Relaxed structures: Ir(001) on Nb2O5(100) (B-type pentoxide structure)

The metal film is strained to fit the substrate, and the learned potential PET-MAD placed it. DFT then relaxed the substrate's upper half and the film's two nearest planes, with the rest of the film rigid.

The substrate's slab alone (32 Nb and 80 O atoms), relaxed in r2SCAN+rVV10:
112
Lattice="0 5.5486 0 -19.4725 0 0 0 0 29.8702" pbc="T T F"
O -19.309 0.683 5.501
O -14.441 0.683 5.501
O -9.573 0.683 5.501
O -4.705 0.683 5.501
O -14.765 3.456 5.5
O -9.897 3.456 5.5
O -5.029 3.456 5.5
O -0.161 3.456 5.5
O -16.924 0.423 6.31
O -12.056 0.423 6.31
O -7.188 0.423 6.31
O -2.32 0.423 6.31
Nb -15.686 1.837 6.291
Nb -10.818 1.837 6.291
Nb -5.95 1.837 6.291
Nb -1.082 1.837 6.291
O -17.15 3.198 6.31
O -12.282 3.198 6.31
O -7.414 3.198 6.31
O -2.546 3.198 6.31
Nb -18.392 4.612 6.29
Nb -13.524 4.612 6.29
Nb -8.656 4.612 6.29
Nb -3.788 4.612 6.29
O -15.107 1.952 8.089
O -10.239 1.952 8.089
O -5.371 1.952 8.089
O -0.503 1.952 8.089
O -18.97 4.726 8.088
O -14.101 4.726 8.088
O -9.233 4.726 8.088
O -4.365 4.726 8.088
O -17.316 1.088 9.42
O -12.447 1.088 9.42
O -7.579 1.088 9.42
O -2.711 1.088 9.42
O -16.761 3.862 9.42
O -11.893 3.862 9.42
O -7.025 3.862 9.42
O -2.157 3.862 9.42
Nb -15.786 2.398 9.815
Nb -10.918 2.398 9.815
Nb -6.05 2.398 9.815
Nb -1.182 2.398 9.815
Nb -18.29 5.172 9.814
Nb -13.422 5.172 9.814
Nb -8.554 5.172 9.814
Nb -3.686 5.172 9.814
O -14.955 0.518 10.628
O -10.087 0.518 10.628
O -5.218 0.518 10.628
O -0.35 0.518 10.628
O -19.122 3.292 10.628
O -14.254 3.292 10.628
O -9.386 3.292 10.628
O -4.518 3.292 10.628
O -16.687 2.247 11.71
O -11.821 2.234 11.725
O -6.954 2.225 11.726
O -2.085 2.238 11.723
O -17.392 5.02 11.712
O -12.521 5.009 11.726
O -7.655 4.997 11.723
O -2.784 5.008 11.723
Nb -6.123 0.348 12.533
Nb -15.862 0.362 12.529
Nb -10.982 0.353 12.53
Nb -1.252 0.356 12.521
Nb -18.215 3.137 12.535
Nb -13.355 3.134 12.534
Nb -8.482 3.126 12.541
Nb -3.623 3.125 12.543
O -19.176 1.669 12.922
O -14.318 1.662 12.921
O -9.458 1.655 12.916
O -4.596 1.654 12.92
O -14.902 4.44 12.922
O -10.007 4.433 12.918
O -5.148 4.424 12.911
O -0.284 4.439 12.925
O -16.541 0.915 14.228
O -17.538 3.675 14.245
O -6.784 0.671 14.284
O -11.608 0.77 14.282
O -1.889 0.828 14.253
O -7.826 3.455 14.299
O -12.721 3.568 14.275
O -2.997 3.573 14.287
O -4.73 1.89 15.818
O -0.243 2.65 15.802
O -14.446 5.368 15.774
O -9.965 4.601 15.867
Nb -15.875 0.932 16.007
Nb -1.31 1.018 16.045
Nb -18.156 3.747 16.036
Nb -11.067 0.673 16.093
Nb -6.131 0.75 16.069
Nb -8.431 3.479 16.099
Nb -13.246 3.636 16.098
Nb -3.489 3.602 16.121
O -14.799 2.598 16.326
O -19.372 5.405 16.305
O -9.668 1.846 16.385
O -5.028 4.657 16.396
O -2.439 5.043 16.646
O -12.223 2.185 16.659
O -7.176 2.066 16.85
O -17.285 2.367 16.804
O -16.891 5.14 16.792
O -7.525 4.839 16.857
O -2.488 2.241 17.045
O -12.245 4.982 17.056

The substrate's slab alone (32 Nb and 80 O atoms), relaxed in r2SCAN+rVV10:
112
Lattice="0 5.5486 0 -19.4725 0 0 0 0 29.8702" pbc="T T F"
O -19.309 0.683 5.501
O -14.441 0.683 5.501
O -9.573 0.683 5.501
O -4.705 0.683 5.501
O -14.765 3.456 5.5
O -9.897 3.456 5.5
O -5.029 3.456 5.5
O -0.161 3.456 5.5
O -16.924 0.423 6.31
O -12.056 0.423 6.31
O -7.188 0.423 6.31
O -2.32 0.423 6.31
Nb -15.686 1.837 6.291
Nb -10.818 1.837 6.291
Nb -5.95 1.837 6.291
Nb -1.082 1.837 6.291
O -17.15 3.198 6.31
O -12.282 3.198 6.31
O -7.414 3.198 6.31
O -2.546 3.198 6.31
Nb -18.392 4.612 6.29
Nb -13.524 4.612 6.29
Nb -8.656 4.612 6.29
Nb -3.788 4.612 6.29
O -15.107 1.952 8.089
O -10.239 1.952 8.089
O -5.371 1.952 8.089
O -0.503 1.952 8.089
O -18.97 4.726 8.088
O -14.101 4.726 8.088
O -9.233 4.726 8.088
O -4.365 4.726 8.088
O -17.316 1.088 9.42
O -12.447 1.088 9.42
O -7.579 1.088 9.42
O -2.711 1.088 9.42
O -16.761 3.862 9.42
O -11.893 3.862 9.42
O -7.025 3.862 9.42
O -2.157 3.862 9.42
Nb -15.786 2.398 9.815
Nb -10.918 2.398 9.815
Nb -6.05 2.398 9.815
Nb -1.182 2.398 9.815
Nb -18.29 5.172 9.814
Nb -13.422 5.172 9.814
Nb -8.554 5.172 9.814
Nb -3.686 5.172 9.814
O -14.955 0.518 10.628
O -10.087 0.518 10.628
O -5.218 0.518 10.628
O -0.35 0.518 10.628
O -19.122 3.292 10.628
O -14.254 3.292 10.628
O -9.386 3.292 10.628
O -4.518 3.292 10.628
O -16.688 2.234 11.718
O -11.82 2.234 11.718
O -6.952 2.234 11.718
O -2.084 2.234 11.718
O -17.389 5.008 11.718
O -12.521 5.008 11.718
O -7.652 5.008 11.718
O -2.784 5.008 11.718
Nb -15.856 0.353 12.532
Nb -10.988 0.353 12.532
Nb -6.119 0.353 12.532
Nb -1.251 0.353 12.532
Nb -18.221 3.127 12.534
Nb -13.352 3.127 12.534
Nb -8.484 3.127 12.534
Nb -3.616 3.127 12.534
O -19.195 1.663 12.927
O -14.327 1.663 12.927
O -9.458 1.663 12.927
O -4.59 1.663 12.927
O -14.882 4.437 12.927
O -10.014 4.437 12.927
O -5.146 4.437 12.927
O -0.278 4.437 12.927
O -16.537 0.798 14.257
O -11.669 0.798 14.257
O -6.801 0.798 14.257
O -1.932 0.798 14.257
O -17.542 3.573 14.26
O -12.674 3.573 14.26
O -7.805 3.573 14.26
O -2.937 3.573 14.26
O -14.727 2.329 16.036
O -9.859 2.329 16.036
O -4.991 2.329 16.036
O -0.123 2.329 16.036
O -19.369 5.1 16.039
O -14.501 5.1 16.039
O -9.633 5.1 16.039
O -4.764 5.1 16.039
Nb -15.956 0.912 16.055
Nb -11.088 0.912 16.055
Nb -6.22 0.912 16.055
Nb -1.352 0.912 16.055
Nb -18.119 3.685 16.059
Nb -13.251 3.685 16.059
Nb -8.383 3.685 16.059
Nb -3.515 3.685 16.059
O -17.21 2.067 16.845
O -12.342 2.067 16.845
O -7.473 2.067 16.845
O -2.605 2.067 16.845
O -16.886 4.843 16.85
O -12.018 4.843 16.85
O -7.15 4.843 16.85
O -2.282 4.843 16.85

The strained film alone (56 Ir atoms), relaxed in r2SCAN+rVV10:
56
Lattice="0 5.5486 0 -19.4725 0 0 0 0 29.8702" pbc="T T F"
Ir -18.379 1.978 19.311
Ir -15.597 1.978 19.311
Ir -12.815 1.978 19.311
Ir -10.034 1.978 19.311
Ir -7.252 1.978 19.311
Ir -4.47 1.978 19.311
Ir -1.688 1.978 19.311
Ir -18.379 4.752 19.311
Ir -15.597 4.752 19.311
Ir -12.815 4.752 19.311
Ir -10.034 4.752 19.311
Ir -7.252 4.752 19.311
Ir -4.47 4.752 19.311
Ir -1.688 4.752 19.311
Ir -16.987 0.591 21.082
Ir -14.206 0.591 21.082
Ir -11.424 0.591 21.082
Ir -8.642 0.591 21.082
Ir -5.86 0.591 21.082
Ir -3.078 0.591 21.082
Ir -0.297 0.591 21.082
Ir -16.987 3.365 21.082
Ir -14.206 3.365 21.082
Ir -11.424 3.365 21.082
Ir -8.642 3.365 21.082
Ir -5.86 3.365 21.082
Ir -3.078 3.365 21.082
Ir -0.297 3.365 21.082
Ir -18.378 1.979 22.98
Ir -15.596 1.979 22.98
Ir -12.814 1.979 22.98
Ir -10.032 1.979 22.98
Ir -7.251 1.979 22.98
Ir -4.469 1.979 22.98
Ir -1.687 1.979 22.98
Ir -18.378 4.753 22.98
Ir -15.596 4.753 22.98
Ir -12.814 4.753 22.98
Ir -10.032 4.753 22.98
Ir -7.251 4.753 22.98
Ir -4.469 4.753 22.98
Ir -1.687 4.753 22.98
Ir -16.987 0.592 24.897
Ir -14.205 0.592 24.897
Ir -11.423 0.592 24.897
Ir -8.642 0.592 24.897
Ir -5.86 0.592 24.897
Ir -3.078 0.592 24.897
Ir -0.296 0.592 24.897
Ir -16.987 3.366 24.897
Ir -14.205 3.366 24.897
Ir -11.423 3.366 24.897
Ir -8.642 3.366 24.897
Ir -5.86 3.366 24.897
Ir -3.078 3.366 24.897
Ir -0.296 3.366 24.897
